Relaxed structures from a DFT study of interstitial Cl in Ta2O5 (C2/c)

They can include metastable forms and reference structures, such as a clean host or a free molecule. Learned potentials proposed many of the starting structures, and made any amorphous part.

A periodic cell (ClO120Ta48, charge +4, atomic moments summing to 0.9 μB), relaxed in r2SCAN:
169
Lattice="-12.8228 0 -0.0563 -3.7247 7.3006 -10.7666 -3.7247 -7.3006 -10.7666" pbc="T T T"
O -17.923 -0.377 -20.913
O -7.788 0.569 -20.157
O -10.562 -0.343 -19.574
O -13.078 0.266 -19.05
O -16.015 -0.291 -18.769
O -12.034 -2.092 -18.229
O -18.495 0.353 -18.215
Ta -10.221 -1.199 -17.638
O -8.421 -0.507 -17.564
Ta -16.65 1.233 -17.62
O -14.866 1.917 -17.554
Ta -13.09 1.229 -17.46
Ta -6.658 -1.126 -17.294
O -17.621 -2.085 -16.904
O -11.227 0.333 -16.879
O -17.664 2.773 -16.882
O -13.733 -0.297 -16.37
O -7.33 -2.696 -16.295
O -7.342 2.151 -16.295
O -10.21 -2.185 -16.079
O -16.644 0.254 -16.061
O -10.251 2.698 -16.027
O -12.711 -2.803 -15.531
O -6.325 -0.351 -15.46
O -12.753 2.063 -15.516
Ta -10.871 -3.662 -14.93
O -15.505 -1.971 -14.868
Ta -17.259 -1.257 -14.925
Ta -10.885 1.179 -14.941
Ta -17.315 3.611 -14.944
O -9.109 -4.395 -14.832
Ta -13.721 -1.26 -14.801
O -9.115 0.485 -14.824
O -15.556 2.889 -14.85
Ta -13.777 3.574 -14.771
Ta -7.345 -3.672 -14.734
Ta -7.351 1.225 -14.702
O -5.489 -2.787 -14.167
O -11.911 -0.358 -14.196
O -11.971 4.498 -14.153
O -5.51 2.077 -14.136
O -14.415 -4.572 -13.687
O -14.438 0.247 -13.704
O -8.005 -2.171 -13.63
O -8.019 2.719 -13.599
O -14.459 5.102 -13.631
O -17.316 -5.151 -13.403
O -10.882 -2.706 -13.359
O -17.292 -0.281 -13.362
O -17.33 4.578 -13.352
O -10.914 2.147 -13.348
O -6.991 -4.541 -12.804
O -13.395 -2.084 -12.834
O -6.994 0.352 -12.777
O -13.434 2.75 -12.817
O -6.983 5.224 -12.799
Ta -11.536 -6.016 -12.253
Ta -5.152 -3.63 -12.218
O -16.2 -2.926 -12.193
Ta -11.555 -1.201 -12.249
Ta -5.143 1.216 -12.202
O -16.197 1.93 -12.162
Ta -11.583 3.604 -12.247
Ta -14.322 6.198 -12.186
Ta -7.997 -6.078 -12.071
O -9.771 -5.36 -12.145
Ta -14.421 -3.609 -12.104
Ta -8.011 -1.21 -12.058
O -9.784 -0.49 -12.145
Ta -14.437 1.17 -12.128
O -9.81 4.347 -12.106
Ta -8.036 3.646 -12.004
O -12.582 -4.515 -11.516
O -6.169 -2.092 -11.472
O -12.589 0.34 -11.495
O -12.739 5.156 -11.492
O -6.125 2.832 -11.444
O -15.089 -5.13 -10.998
O -15.1 -0.294 -10.976
O -8.673 7.012 -10.967
O -8.685 -2.711 -10.946
O -8.641 2.15 -10.903
O -15.41 4.659 -10.793
O -11.668 -7.053 -10.71
O -11.567 -2.16 -10.669
O -11.596 2.68 -10.658
O -5.163 -4.594 -10.649
O -5.18 0.281 -10.615
O -5.001 5.252 -10.589
O -14.103 2.055 -10.158
O -7.676 -5.229 -10.132
O -14.084 -2.781 -10.143
O -7.677 -0.368 -10.096
O -7.576 4.536 -10.115
Cl -3.611 5.671 -10.063
Ta -12.229 -3.649 -9.563
Ta -12.279 6.071 -9.574
Ta -5.864 -6.052 -9.511
O -10.471 -4.391 -9.476
Ta -5.829 -1.257 -9.52
O -10.477 0.429 -9.455
Ta -12.23 1.153 -9.55
Ta -5.935 3.471 -9.471
O -10.493 5.381 -9.494
Ta -15.077 -5.996 -9.383
Ta -8.699 -3.668 -9.375
O -4.055 -1.947 -9.422
Ta -15.102 -1.248 -9.396
O -4.061 2.931 -9.404
Ta -8.709 6.09 -9.376
Ta -8.72 1.119 -9.349
Ta -15.062 3.311 -9.113
O -13.263 -5.216 -8.821
O -6.862 -2.79 -8.785
O -13.269 -0.35 -8.809
O -13.313 4.47 -8.825
O -6.844 2.01 -8.739
O -9.387 -2.178 -8.262
O -9.327 2.693 -8.29
O -2.967 -4.55 -8.23
O -2.942 0.293 -8.231
O -2.899 5.021 -8.099
O -12.255 -2.715 -7.973
O -12.275 2.187 -8.006
O -5.816 4.593 -8.015
O -5.848 -5.124 -7.936
O -5.846 -0.313 -7.925
O -8.353 -4.529 -7.426
O -14.772 -2.082 -7.431
O -8.363 0.326 -7.414
O -14.769 2.717 -7.358
Ta -12.926 -1.228 -6.855
Ta -12.794 3.765 -6.906
Ta -6.528 -3.621 -6.824
O -11.161 -0.497 -6.774
Ta -6.502 1.146 -6.778
O -11.061 4.431 -6.81
O -4.745 -2.923 -6.714
Ta -9.4 -1.234 -6.684
O -4.743 1.9 -6.72
Ta -9.279 3.651 -6.72
Ta -2.975 -3.619 -6.63
Ta -3.018 1.082 -6.56
O -7.559 -2.091 -6.088
O -13.943 0.343 -6.126
O -7.513 2.747 -6.114
O -3.708 -0.384 -5.553
O -10.055 2.172 -5.647
O -10.059 -2.716 -5.549
O -12.942 -2.173 -5.271
O -12.843 2.777 -5.319
O -6.491 0.232 -5.197
O -2.642 -2.798 -4.677
O -9.037 -0.341 -4.733
O -2.604 2.066 -4.727
Ta -13.522 1.328 -4.286
Ta -7.285 -1.246 -4.127
O -11.798 0.51 -4.119
Ta -10.04 1.265 -4.062
O -5.505 -2.04 -4.043
Ta -3.785 -1.353 -3.96
O -1.77 -0.323 -3.51
O -8.179 2.079 -3.426
O -4.274 0.221 -2.873
O -7.225 -0.29 -2.555
O -9.705 0.384 -2.111
Ta -1.489 -1.033 -1.81
O -12.494 -0.536 -1.492
O -2.423 0.321 -0.732

A periodic cell (ClO50Ta20, charge -1), relaxed in r2SCAN:
71
Lattice="6.4114 -7.3006 0.0282 -7.7548 -2.4335 5.341 -5.068 -7.3006 -5.3974" pbc="T T T"
O 1.028 -14.026 -4.384
Ta -0.775 -13.393 -4.154
Ta -3.628 -10.944 -3.985
Ta -3.632 -6.124 -3.994
O -1.814 -14.922 -3.397
O -1.885 -9.984 -3.393
O -0.889 -12.175 -2.752
O 2.079 -11.924 -2.806
O -4.385 -9.461 -2.828
O -7.215 -9.963 -2.635
O -0.734 -7.594 -2.511
O -3.284 -11.806 -2.035
O 3.152 -9.39 -1.992
O -3.247 -6.975 -2.033
Cl -6.023 -6.824 -1.851
Ta -1.484 -6.104 -1.452
O -6.049 -12.655 -1.356
Ta -1.462 -10.863 -1.445
O 0.342 -10.214 -1.362
Ta -7.797 -8.523 -1.426
O 0.319 -5.373 -1.393
Ta -4.257 -13.36 -1.283
Ta 2.119 -10.919 -1.258
Ta 2.085 -6.055 -1.283
Ta -4.342 -8.596 -1.204
O -2.412 -14.21 -0.721
O -8.877 -11.802 -0.742
O -2.395 -9.272 -0.724
O 3.939 -6.94 -0.679
O -2.447 -4.497 -0.711
O -6.158 -8.843 -0.512
O -4.879 -14.882 -0.191
O -4.501 -10.326 -0.212
O 1.443 -7.566 -0.165
O 1.418 -2.729 -0.176
O -4.92 -5.06 -0.095
O -7.887 -14.286 0.081
O -1.47 -11.871 0.101
O -1.421 -2.144 0.13
O -8.309 -9.384 0.174
O -1.441 -6.966 0.178
O 2.428 -5.206 0.649
O -3.943 -2.744 0.646
O -3.955 -12.625 0.741
O -10.535 -10.17 0.669
O -3.954 -7.642 0.68
O -6.739 -11.581 1.219
Ta -8.539 -10.934 1.221
Ta -8.535 -6.105 1.218
Ta -2.106 -3.668 1.21
O -0.327 -9.219 1.323
Ta -2.093 -8.504 1.256
O -6.73 -6.779 1.288
O -0.34 -4.365 1.337
Ta -4.914 -10.998 1.418
Ta 1.46 -8.511 1.426
Ta -4.966 -6.091 1.441
O -3.091 -10.053 2.018
O -9.538 -7.649 1.959
O -3.114 -5.188 1.991
O -5.602 -9.46 2.476
O 0.769 -7.015 2.54
O -5.647 -4.601 2.533
O -2.101 -7.541 2.823
O -8.518 -5.117 2.778
O -4.621 -6.947 3.342
O -4.633 -2.092 3.323
Ta -2.757 -10.904 3.933
Ta -2.76 -6.028 3.928
O -0.993 -10.214 3.959
Ta -5.632 -3.607 4.09

A periodic cell (ClO120Ta48, charge -1), relaxed in r2SCAN:
169
Lattice="-12.8228 0 -0.0563 -3.7247 7.3006 -10.7666 -3.7247 -7.3006 -10.7666" pbc="T T T"
O -17.819 -0.347 -20.892
O -7.787 0.482 -20.192
O -10.576 -0.367 -19.533
O -13.088 0.273 -19.021
O -15.979 -0.272 -18.739
O -12.083 -2.081 -18.18
O -18.487 0.347 -18.202
Ta -10.23 -1.202 -17.612
O -8.452 -0.511 -17.559
Ta -16.657 1.246 -17.635
O -14.873 1.944 -17.569
Ta -6.674 -1.2 -17.424
Ta -13.108 1.224 -17.433
O -17.664 -2.096 -16.901
O -17.64 2.803 -16.889
O -11.263 0.347 -16.85
O -7.357 -2.683 -16.29
O -13.772 -0.278 -16.335
O -7.291 2.199 -16.275
O -16.64 0.269 -16.069
O -10.238 -2.165 -16.038
O -10.251 2.702 -16.048
O -12.761 -2.777 -15.516
O -6.314 -0.345 -15.487
O -12.767 2.085 -15.527
O -9.077 0.524 -15.103
Ta -10.914 -3.682 -14.946
O -15.536 -1.947 -14.858
Ta -17.301 -1.232 -14.947
Ta -10.889 1.177 -14.939
O -15.539 2.945 -14.87
Ta -17.318 3.649 -14.935
O -9.134 -4.37 -14.821
Ta -13.76 3.636 -14.768
Ta -7.36 -3.649 -14.719
Ta -13.757 -1.227 -14.74
Ta -7.335 1.175 -14.725
O -11.948 -0.339 -14.182
O -5.498 2.107 -14.15
O -11.991 4.625 -14.194
O -5.527 -2.764 -14.142
O -14.449 0.277 -13.658
O -14.472 5.154 -13.66
O -14.448 -4.604 -13.639
O -8.063 -2.159 -13.594
O -8.042 2.674 -13.585
O -11.047 2.394 -13.544
O -17.315 -5.121 -13.375
O -10.983 -2.682 -13.402
O -17.279 -0.272 -13.383
O -17.316 4.61 -13.362
O -6.994 -4.538 -12.802
O -13.443 -2.102 -12.819
O -6.958 0.32 -12.814
O -13.467 2.812 -12.818
O -7.003 5.222 -12.783
Cl -9.759 0.475 -12.523
Ta -11.581 -6.05 -12.227
Ta -5.178 -3.621 -12.197
O -16.228 -2.932 -12.173
Ta -11.54 -1.241 -12.181
Ta -5.209 1.206 -12.207
O -16.228 1.915 -12.177
Ta -11.598 3.72 -12.249
Ta -5.163 6.114 -12.197
O -9.801 -5.354 -12.133
Ta -14.45 -3.63 -12.066
Ta -14.45 1.24 -12.083
O -9.803 4.381 -12.142
Ta -14.448 6.114 -12.094
Ta -8.024 -6.062 -12.026
Ta -8.018 3.691 -12.045
Ta -8.065 -1.321 -11.942
O -12.617 -4.524 -11.49
O -6.104 -2.006 -11.485
O -12.606 0.365 -11.499
O -6.176 2.796 -11.466
O -12.615 5.248 -11.505
O -9.886 -1.653 -11.338
O -15.13 -5.181 -10.991
O -8.187 -3.053 -10.958
O -15.104 -0.275 -10.954
O -15.117 4.609 -10.974
O -8.712 7.007 -10.952
O -8.644 2.262 -10.831
O -11.583 -7.017 -10.658
O -11.579 2.698 -10.716
O -5.217 -4.59 -10.626
O -12.036 -2.092 -10.572
O -5.173 0.312 -10.594
O -5.155 5.149 -10.625
O -14.275 -2.874 -10.075
O -7.697 -0.35 -10.096
O -14.092 2.099 -10.139
O -7.656 4.552 -10.094
O -7.701 -5.359 -10.016
Ta -12.264 1.195 -9.583
Ta -5.844 -6.108 -9.496
O -10.47 -4.261 -9.533
Ta -12.279 -3.648 -9.534
Ta -5.833 -1.213 -9.509
O -10.473 0.519 -9.475
Ta -5.835 3.639 -9.528
O -10.483 5.362 -9.464
Ta -12.261 6.079 -9.546
Ta -15.115 -6.098 -9.402
O -4.08 -1.923 -9.4
Ta -15.109 -1.247 -9.388
O -4.061 2.931 -9.43
Ta -15.112 3.641 -9.407
Ta -8.707 6.071 -9.367
Ta -8.637 -3.718 -9.326
Ta -8.698 1.216 -9.314
O -13.285 -5.232 -8.806
O -13.282 -0.335 -8.801
O -6.845 2.095 -8.762
O -13.271 4.526 -8.827
O -6.815 -2.769 -8.732
O -9.32 -2.15 -8.29
O -2.958 -4.599 -8.214
O -2.975 0.277 -8.209
O -9.38 2.707 -8.222
O -2.946 5.136 -8.23
O -12.259 2.179 -8.012
O -5.821 -5.133 -7.934
O -12.289 -2.729 -7.925
O -5.842 -0.252 -7.93
O -5.845 4.582 -7.941
O -14.766 2.786 -7.455
O -8.337 -4.536 -7.41
O -14.769 -2.064 -7.422
O -8.352 0.36 -7.412
Ta -12.923 -1.194 -6.856
Ta -12.93 3.662 -6.879
Ta -6.482 -3.611 -6.825
O -11.138 -0.498 -6.797
Ta -6.493 1.258 -6.835
O -11.161 4.395 -6.787
O -4.716 -2.905 -6.713
Ta -9.364 -1.212 -6.697
Ta -2.951 1.24 -6.651
O -4.729 1.968 -6.731
Ta -9.393 3.698 -6.663
Ta -2.945 -3.633 -6.645
O -7.524 -2.068 -6.098
O -13.949 0.362 -6.121
O -7.539 2.789 -6.096
O -10.037 -2.703 -5.587
O -10.057 2.186 -5.558
O -3.643 -0.247 -5.521
O -12.925 -2.129 -5.269
O -6.508 0.3 -5.257
O -12.923 2.705 -5.305
O -9.03 -0.319 -4.759
O -2.603 -2.753 -4.689
O -2.613 2.11 -4.698
Ta -7.191 -1.197 -4.157
Ta -13.606 1.213 -4.174
O -5.417 -1.927 -4.05
O -11.828 0.498 -4.096
Ta -3.639 -1.226 -3.962
Ta -10.055 1.207 -3.995
O -1.793 -0.33 -3.375
O -8.207 2.093 -3.413
O -4.301 0.27 -2.826
O -7.182 -0.245 -2.578
O -9.695 0.35 -2.056
O -12.496 -0.467 -1.402
O -2.459 0.345 -0.694

A periodic cell (ClO50Ta20, charge -1), relaxed in r2SCAN:
71
Lattice="6.4114 -7.3006 0.0282 -7.7548 -2.4335 5.341 -5.068 -7.3006 -5.3974" pbc="T T T"
Cl 0.237 -11.005 -4.34
Ta -0.797 -13.367 -4.21
Ta -3.706 -10.892 -3.962
O -5.442 -6.762 -3.995
Ta -3.642 -6.107 -3.98
O -1.814 -14.905 -3.399
O -1.985 -9.981 -3.306
O -4.448 -9.408 -2.896
O 2.172 -11.93 -2.753
O -7.228 -9.958 -2.596
O -0.834 -7.528 -2.628
O -0.945 -12.526 -2.49
O -3.383 -11.776 -2.022
O 3.1 -9.38 -2.037
O -3.3 -6.942 -2.048
Ta -1.494 -10.967 -1.478
Ta -7.903 -8.442 -1.485
Ta -1.451 -6.015 -1.505
O -6.145 -12.644 -1.415
O 0.294 -10.243 -1.426
O 0.317 -5.306 -1.384
Ta -4.383 -13.316 -1.283
Ta -4.341 -8.453 -1.316
O -6.121 -7.758 -1.346
Ta 2.093 -10.894 -1.24
Ta 2.08 -6.04 -1.229
O -8.955 -11.821 -0.758
O -2.508 -14.209 -0.702
O -2.486 -9.361 -0.737
O -2.483 -4.511 -0.688
O 3.663 -7.253 -0.551
O -5.016 -14.847 -0.163
O -4.918 -9.967 -0.219
O -5.013 -5.087 -0.161
O 1.373 -2.68 -0.157
O 1.242 -7.483 -0.128
O -1.43 -7.032 0.011
O -7.977 -9.437 0.051
O -1.416 -2.217 0.14
O -1.506 -11.828 0.161
O -4.009 -12.48 0.646
O -10.408 -10.074 0.621
O -3.986 -7.598 0.621
O -3.971 -2.724 0.637
O 2.503 -5.101 0.654
Ta -2.087 -8.504 1.143
Ta -8.56 -10.988 1.174
Ta -8.565 -6.064 1.187
O -0.336 -9.242 1.32
O -6.798 -6.777 1.276
Ta -2.15 -3.684 1.273
O -6.671 -11.2 1.359
Ta -4.865 -10.838 1.407
Ta 1.416 -8.475 1.412
Ta -5.014 -6.089 1.389
O -0.382 -4.401 1.361
O -9.568 -7.624 1.912
O -3.098 -9.988 2.041
O -3.209 -5.176 2.003
O -5.552 -9.306 2.509
O -2.031 -7.352 2.542
O -5.728 -4.564 2.481
O 0.745 -7.013 2.559
O -8.595 -5.123 2.779
O -4.708 -6.884 3.318
O -4.675 -2.06 3.322
Ta -2.842 -6.175 3.93
Ta -2.818 -10.947 3.976
Ta -5.672 -3.613 4.047
O -1.054 -10.213 4.059
O -2.773 -7.869 4.725

A periodic cell (ClO50Ta20, charge +3), relaxed in r2SCAN:
71
Lattice="6.4114 -7.3006 0.0282 -7.7548 -2.4335 5.341 -5.068 -7.3006 -5.3974" pbc="T T T"
Ta -0.845 -13.534 -4.082
Ta -3.573 -10.903 -4.018
O -5.389 -6.789 -4.017
Ta -3.569 -6.355 -3.682
O -1.749 -10.065 -3.393
O -1.787 -14.975 -3.345
O -4.264 -9.427 -2.898
O -0.748 -12.407 -2.625
O 2.324 -11.976 -2.648
O -7.165 -10.014 -2.549
O -0.776 -7.533 -2.528
O -3.258 -11.801 -2.081
O 3.162 -9.348 -1.983
O -3.265 -7.022 -1.931
O -6.071 -12.669 -1.531
Ta -4.22 -13.259 -1.38
Ta -1.367 -10.908 -1.443
Ta -7.852 -8.537 -1.437
O -6.082 -7.806 -1.365
Ta -1.328 -5.996 -1.397
O 0.39 -10.22 -1.348
O 0.413 -5.294 -1.311
Ta 2.183 -10.899 -1.166
Ta -4.348 -8.621 -1.228
Ta 2.18 -6.039 -1.246
O -8.812 -11.808 -0.753
O -2.608 -14.32 -0.694
O -2.451 -9.412 -0.706
O 4.018 -6.901 -0.681
O -2.365 -4.467 -0.671
O -4.994 -10.096 -0.196
O -4.98 -5.133 -0.189
O 1.48 -2.69 -0.205
O 1.501 -7.528 -0.124
O -5.265 -14.79 -0.016
O -7.795 -14.304 -0.044
O -1.487 -11.957 0.071
O -7.84 -9.452 0.145
O -1.402 -7.005 0.142
O -1.369 -2.046 0.146
O -10.361 -10.073 0.602
O -3.969 -7.674 0.645
Cl -6.456 -13.902 0.681
O -4.028 -12.539 0.658
O 2.572 -5.17 0.672
O -3.903 -2.747 0.674
Ta -8.505 -10.929 1.25
Ta -2.099 -8.498 1.203
O -6.825 -6.852 1.238
Ta -8.6 -6.108 1.206
Ta -1.989 -3.53 1.184
O -0.342 -9.279 1.285
Ta -5.082 -6.16 1.316
O -0.269 -4.342 1.312
O -6.739 -11.603 1.426
Ta 1.394 -8.557 1.413
Ta -4.936 -10.923 1.482
O -3.101 -5.15 1.82
O -3.115 -10.069 1.975
O -9.539 -7.701 1.958
O -5.618 -9.393 2.498
O -5.615 -4.629 2.463
O 0.771 -7.063 2.556
O -2.11 -7.553 2.782
O -8.526 -5.135 2.772
O -4.579 -6.909 3.295
O -4.61 -2.093 3.319
Ta -2.819 -5.855 3.539
Ta -2.713 -10.882 3.872
O -0.956 -10.186 3.971
Ta -5.613 -3.644 4.014

A periodic cell (ClO50Ta20, charge +5), relaxed in r2SCAN:
71
Lattice="6.4114 -7.3006 0.0282 -7.7548 -2.4335 5.341 -5.068 -7.3006 -5.3974" pbc="T T T"
Ta -0.811 -13.431 -4.109
O -5.462 -6.858 -4.08
Ta -3.735 -11.035 -3.985
Ta -3.712 -6.149 -3.983
O -1.76 -10.08 -3.477
O -1.821 -14.974 -3.378
O -4.265 -9.52 -2.865
O 2.115 -11.917 -2.821
O -7.194 -10.094 -2.585
O -0.687 -12.429 -2.458
O -0.821 -7.641 -2.497
O -3.208 -11.823 -2.043
O 3.123 -9.356 -2.027
O -3.316 -6.981 -2.027
Ta -1.48 -10.665 -1.717
Ta -7.898 -8.618 -1.561
O -6.096 -7.867 -1.476
Ta -1.499 -6.17 -1.385
O 0.275 -5.394 -1.367
Ta -4.206 -13.408 -1.32
O -5.969 -12.628 -1.285
Ta 2.171 -10.814 -1.346
O 0.326 -10.237 -1.343
Ta -4.321 -8.532 -1.305
Ta 1.984 -6.188 -1.128
O -2.391 -14.239 -0.684
O -8.84 -11.816 -0.728
O -2.628 -4.605 -0.669
O -2.451 -9.403 -0.645
O 3.942 -6.951 -0.613
Cl -6.673 -5.816 -0.491
O -5.259 -5.334 -0.313
O -4.976 -10.011 -0.2
O 1.386 -7.694 -0.152
O 1.423 -2.768 -0.166
O -4.896 -14.849 -0.134
O -1.192 -11.985 0.031
O -7.826 -9.374 0.145
O -1.496 -2.18 0.106
O -7.834 -14.318 0.22
O -1.463 -7.045 0.219
O -10.375 -10.096 0.62
O -4.043 -2.89 0.649
O -3.868 -12.461 0.693
O -4.003 -7.64 0.669
O 2.422 -5.267 0.716
O -6.751 -6.622 1.007
Ta -8.494 -10.845 1.153
Ta -2.128 -3.641 1.158
O -6.757 -11.655 1.307
Ta -2.135 -8.52 1.326
O -0.397 -4.453 1.28
Ta -5.032 -10.864 1.412
O -0.395 -9.301 1.391
Ta -8.813 -6.158 1.36
Ta 1.367 -8.639 1.472
Ta -4.741 -6.202 1.795
O -3.141 -10.08 2.036
O -9.577 -7.708 2.031
O -3.124 -5.259 2.027
O -5.656 -9.409 2.517
O 0.753 -7.067 2.526
O -5.674 -4.63 2.487
O -8.522 -5.144 2.833
O -2.165 -7.547 2.9
O -4.636 -2.134 3.339
O -4.678 -6.989 3.459
Ta -2.743 -10.845 3.934
O -0.987 -10.206 4.069
Ta -2.624 -6.035 4.091
Ta -5.659 -3.719 4.124

A periodic cell (ClO120Ta48, charge +5), relaxed in r2SCAN:
169
Lattice="-12.8228 0 -0.0563 -3.7247 7.3006 -10.7666 -3.7247 -7.3006 -10.7666" pbc="T T T"
O -17.81 -0.349 -20.89
O -7.802 0.487 -20.183
O -10.598 -0.345 -19.546
O -13.109 0.277 -19.008
O -15.976 -0.256 -18.687
O -12.077 -2.096 -18.189
O -18.5 0.36 -18.183
Ta -10.262 -1.195 -17.599
Ta -16.673 1.254 -17.582
O -8.485 -0.467 -17.487
O -14.89 1.957 -17.503
Ta -13.126 1.247 -17.437
Ta -6.725 -1.135 -17.335
O -17.649 -2.068 -16.862
O -17.695 2.796 -16.855
O -11.263 0.354 -16.823
O -7.332 -2.696 -16.298
O -13.772 -0.271 -16.324
O -7.378 2.174 -16.259
O -10.246 -2.164 -16.031
O -16.677 0.287 -16.013
O -10.274 2.712 -15.99
O -12.746 -2.794 -15.522
O -12.786 2.079 -15.454
O -6.362 -0.333 -15.447
Ta -10.876 -3.689 -14.935
Ta -17.307 -1.231 -14.913
Ta -10.931 1.179 -14.928
Ta -17.418 3.644 -14.894
O -9.112 -4.389 -14.849
O -15.543 -1.935 -14.827
Ta -13.754 -1.254 -14.776
O -9.167 0.497 -14.778
O -15.631 2.86 -14.809
Ta -7.323 -3.686 -14.739
Ta -7.388 1.208 -14.683
Ta -13.904 3.53 -14.713
O -11.897 4.547 -14.252
O -11.939 -0.351 -14.161
O -5.515 -2.772 -14.133
O -5.558 2.089 -14.094
O -14.43 -4.597 -13.651
O -8.031 -2.183 -13.628
O -14.436 0.264 -13.631
O -8.041 2.727 -13.57
O -14.396 5.102 -13.616
O -17.292 -5.124 -13.352
O -10.886 -2.75 -13.336
O -17.346 -0.271 -13.325
O -10.871 2.197 -13.295
O -17.361 4.607 -13.323
O -6.998 -4.51 -12.778
O -13.427 -2.099 -12.798
O -7.043 0.342 -12.759
O -13.383 2.791 -12.8
O -7.02 5.293 -12.825
Ta -11.602 3.918 -12.51
Ta -5.111 6.232 -12.27
Ta -11.577 -6.059 -12.223
Ta -5.171 -3.632 -12.183
Ta -11.631 -1.331 -12.242
Ta -5.189 1.205 -12.18
O -9.803 -5.356 -12.142
Ta -14.469 -3.676 -12.053
O -16.217 -2.915 -12.139
Ta -8.016 -1.257 -12.056
O -9.822 -0.553 -12.14
Ta -14.463 1.214 -12.083
O -16.224 1.925 -12.138
Ta -7.94 3.843 -12.105
O -9.809 4.378 -12.135
Ta -14.421 6.127 -12.066
Ta -8.03 -6.046 -12.041
O -12.6 -4.527 -11.476
O -12.493 0.384 -11.454
O -12.573 5.198 -11.459
O -6.199 -2.067 -11.423
O -6.324 2.758 -11.425
Cl -10.38 1.471 -11.219
O -15.117 -5.157 -10.95
O -8.963 1.983 -11.046
O -15.102 4.627 -10.955
O -8.678 7.017 -10.95
O -8.703 -2.712 -10.912
O -15.009 -0.251 -10.901
O -11.301 2.644 -10.728
O -5.193 5.208 -10.672
O -11.576 -7.021 -10.649
O -5.18 -4.584 -10.61
O -11.606 -2.172 -10.616
O -5.203 0.282 -10.59
O -7.691 -5.213 -10.092
O -14.112 -2.799 -10.105
O -7.729 -0.302 -10.085
O -14.037 2.143 -10.112
O -7.746 4.461 -10.121
O -10.456 0.679 -9.779
Ta -5.79 3.77 -9.596
Ta -5.85 -6.089 -9.501
Ta -12.262 -3.711 -9.52
Ta -5.874 -1.235 -9.488
O -4.065 2.965 -9.451
Ta -12.239 6.122 -9.499
Ta -15.128 -6.115 -9.363
O -10.483 -4.386 -9.428
O -4.109 -1.953 -9.409
Ta -15.162 -1.315 -9.364
Ta -12.564 1.153 -9.437
O -10.481 5.364 -9.445
Ta -8.721 6.093 -9.356
Ta -8.711 -3.677 -9.342
Ta -15.155 3.775 -9.326
Ta -8.424 1.151 -8.978
O -13.285 -5.227 -8.783
O -6.875 -2.758 -8.75
O -13.254 4.538 -8.796
O -13.277 -0.405 -8.733
O -6.808 2.1 -8.742
O -9.383 2.698 -8.3
O -2.977 -4.598 -8.21
O -9.378 -2.155 -8.23
O -2.914 0.283 -8.244
O -2.977 5.199 -8.196
O -12.208 2.161 -7.981
O -5.847 4.616 -7.966
O -5.857 -5.135 -7.922
O -12.276 -2.747 -7.933
O -5.886 -0.198 -7.927
O -14.704 2.803 -7.469
O -8.368 -4.516 -7.389
O -14.784 -2.084 -7.432
O -8.401 0.332 -7.336
Ta -6.517 -3.646 -6.811
Ta -12.909 -1.288 -6.791
O -11.156 -0.509 -6.799
Ta -6.287 1.343 -6.765
Ta -12.92 3.743 -6.85
O -11.122 4.394 -6.784
O -4.754 -2.919 -6.722
Ta -2.823 1.221 -6.667
O -4.591 2.058 -6.712
Ta -9.374 3.676 -6.68
Ta -2.99 -3.655 -6.633
Ta -9.437 -1.344 -6.576
O -7.534 -2.064 -6.081
O -13.909 0.336 -6.12
O -7.476 2.778 -6.127
O -3.642 -0.241 -5.603
O -10.004 2.157 -5.594
O -10.12 -2.779 -5.539
O -12.889 2.721 -5.307
O -12.896 -2.178 -5.198
O -6.406 0.359 -5.212
O -2.621 -2.749 -4.682
O -9.01 -0.35 -4.738
O -2.564 2.09 -4.704
Ta -7.134 -1.114 -4.218
Ta -13.541 1.253 -4.175
O -5.395 -1.915 -4.071
O -11.789 0.492 -4.093
Ta -3.647 -1.155 -4.017
Ta -10.025 1.222 -4
O -1.763 -0.324 -3.388
O -8.185 2.08 -3.421
O -4.279 0.314 -2.876
O -7.191 -0.294 -2.568
O -9.679 0.34 -2.049
O -12.452 -0.426 -1.413
O -2.449 0.376 -0.707

A periodic cell (ClO50Ta20, charge +4, atomic moments summing to 0.9 μB), relaxed in r2SCAN:
71
Lattice="6.4114 -7.3006 0.0282 -7.7548 -2.4335 5.341 -5.068 -7.3006 -5.3974" pbc="T T T"
Ta -0.682 -13.289 -4.128
O -5.385 -6.816 -4.06
Ta -3.627 -6.082 -3.99
Ta -3.718 -10.972 -3.92
O -1.781 -14.904 -3.476
O -1.808 -10.168 -3.307
O 2.134 -11.888 -2.855
O -4.332 -9.481 -2.828
O -0.823 -7.592 -2.608
O -0.778 -12.472 -2.483
O -7.211 -10.018 -2.548
O -3.296 -11.843 -2
O 3.118 -9.376 -1.987
O -3.279 -6.953 -2.015
Ta -7.906 -8.341 -1.787
O 0.353 -5.403 -1.464
Ta -4.317 -13.427 -1.383
O -6.068 -12.636 -1.401
Ta -1.447 -10.974 -1.358
O 0.315 -10.242 -1.353
O -6.128 -7.814 -1.408
Ta -1.499 -6.087 -1.401
Ta 2.099 -10.921 -1.281
Ta -4.324 -8.488 -1.269
Ta 2.134 -5.974 -1.089
O -2.492 -14.252 -0.739
O -8.825 -11.743 -0.745
O -2.507 -9.426 -0.678
O -2.459 -4.517 -0.692
O 3.99 -6.89 -0.639
O -4.979 -14.868 -0.196
O 1.423 -7.575 -0.169
O -4.965 -5.152 -0.182
O -5.031 -9.936 -0.098
O 1.497 -2.678 -0.082
O -7.824 -14.209 0.186
O -1.356 -11.946 0.219
O -7.773 -9.212 0.218
O -1.448 -7.04 0.15
O -1.424 -2.091 0.158
O -10.302 -10.06 0.605
O -3.964 -2.793 0.649
O -4.031 -12.493 0.661
O -3.983 -7.643 0.681
O 2.458 -5.199 0.735
O -6.84 -6.995 1.08
Ta -8.787 -5.915 1.228
Ta -2.079 -3.548 1.185
O -6.821 -11.569 1.294
Ta -8.698 -11.148 1.252
O -0.407 -9.311 1.278
Ta 1.325 -8.603 1.347
Ta -2.167 -8.538 1.261
O -0.369 -4.421 1.283
Ta -5.045 -10.947 1.442
Cl -7.199 -8.467 1.449
Ta -4.767 -5.969 1.435
O -9.531 -7.624 1.938
O -3.128 -10.102 2.005
O -3.117 -5.191 1.971
O 0.736 -7.072 2.458
O -5.748 -4.661 2.508
O -5.536 -9.458 2.629
O -2.139 -7.566 2.84
O -8.544 -5.151 2.852
O -4.627 -2.091 3.305
O -4.635 -6.918 3.372
Ta -2.785 -10.843 3.925
Ta -2.739 -6.045 3.939
O -1.002 -10.207 4.025
Ta -5.654 -3.642 4.064
